Relaxed crystal structures

TlFeTe2 (C2/m), relaxed in r2SCAN+rVV10:
{"group": "C2/m", "cell": {"a": 12.805, "b": 5.818, "c": 7.786, "beta": 122.07}, "sites": [["Tl", "4i", 0.3295, 0, 0.3716], ["Fe", "4g", 0, 0.2517, 0], ["Te", "4i", 0.0529, 0, 0.3045], ["Te", "4i", 0.1848, 0.5, 0.0849]]}

BaFe2Te4 (I4/m), relaxed in r2SCAN+rVV10:
{"group": "I4/m", "cell": {"a": 8.609, "c": 5.829}, "sites": [["Ba", "2a", 0, 0, 0], ["Fe", "4d", 0, 0.5, 0.25], ["Te", "8h", 0.1259, 0.2933, 0.5]]}

BaFe2AsTe2 (Cmcm), relaxed in r2SCAN+rVV10:
{"group": "Cmcm", "cell": {"a": 9.648, "b": 12.019, "c": 5.732}, "sites": [["Ba", "4c", 0.5, 0.1907, 0.25], ["Fe", "8e", 0.3661, 0.5, 0], ["As", "4c", 0.5, 0.6192, 0.25], ["Te", "8g", 0.2097, 0.3734, 0.25]]}

KFe4AsTe3 (Amm2), relaxed in r2SCAN+rVV10:
{"group": "Amm2", "cell": {"a": 5.448, "b": 5.717, "c": 15.441}, "sites": [["K", "2b", 0.5, 0, 0.24], ["Fe", "8f", 0.2616, 0.2213, -0.0005], ["As", "2a", 0, 0, 0.0952], ["Te", "2b", 0.5, 0, 0.6057], ["Te", "2b", 0.5, 0, 0.8717], ["Te", "2a", 0, 0, 0.3964]]}

PbFe2Te4 (C2/m), relaxed in r2SCAN+rVV10:
{"group": "C2/m", "cell": {"a": 12.97, "b": 5.516, "c": 6.937, "beta": 119.56}, "sites": [["Pb", "2a", 0, 0, 0], ["Fe", "4h", 0, 0.2516, 0.5], ["Te", "4i", 0.1686, 0, 0.5226], ["Te", "4i", 0.3927, 0, 0.1431]]}
